Crystal record: Hf5C4Se (R-3m)

Hf5C4Se was built from Ti5C4O (R-3m; itself a constructed crystal) by replacing Ti by Hf, then replacing O by Se.

Method
We optimised the atoms and lattice with plane-wave r2SCAN in our DFT code, keeping the symmetry. For comparison we relaxed it with PBEsol (our DFT code) and the machine-learned potential SevenNet-0.

Computing times, on virtual CPUs of a shared AMD EPYC server
Method | k-points | One run
r2SCAN (our DFT code) | 11×11×11 | 3.2 min on 1 CPU
r2SCAN (VASP) | 11×11×11 | not given
PBEsol (our DFT code) | 11×11×11 | 1.7 min on 1 CPU
OFR2 (VASP) | 11×11×11 | not given
r2SCAN (our DFT code, second run) | 11×11×11 | 85 s on 1 CPU
HSE06 (our DFT code) | 10×10×10 | 60 s on 16 CPUs
HISS (our DFT code) | 10×10×10 | 71 s on 16 CPUs
SevenNet-0 | n/a | under 1 s on 1 CPU
One run is the wall time to compute the 10-atom cell from scratch, at fixed geometry with those k-points, plus any analysis of its bands, orbitals and charges, which differs between methods.

The formation energy's elemental references include diamond-cubic C. The density of states is a broadened average over interpolated bands, and can be 20% or more from the value at the Fermi level itself.

Structure
data_Hf5C4Se
_symmetry_space_group_name_H-M 'R-3m'
_symmetry_Int_Tables_number 166
_cell_length_a 3.353
_cell_length_b 3.353
_cell_length_c 42.847
_cell_angle_alpha 90
_cell_angle_beta 90
_cell_angle_gamma 120
loop_
_atom_site_label
_atom_site_fract_x
_atom_site_fract_y
_atom_site_fract_z
C1 0 0 0.0944
C2 0 0 0.3022
Se1 0 0 0.5
Hf1 0 0 0
Hf2 0 0 0.2136
Hf3 0 0 0.3937

Properties
Formation energy (eV/atom): r2SCAN gives −1.167, PBEsol gives −1.050, SevenNet-0 gives −1.099
Volume per atom (Å³): r2SCAN gives 13.91, PBEsol gives 13.60, SevenNet-0 gives 13.81
Bulk modulus (GPa): SevenNet-0 gives 210
Density of states at E_F (states/eV per atom): r2SCAN gives 0.40, PBEsol gives 0.41

It has no band gap in r2SCAN, and the states at the Fermi level are mainly Hf d. It has none in HSE06 or HISS either.

Stability
At 0 K, SevenNet-0 finds no imaginary vibration in a supercell of 40 atoms.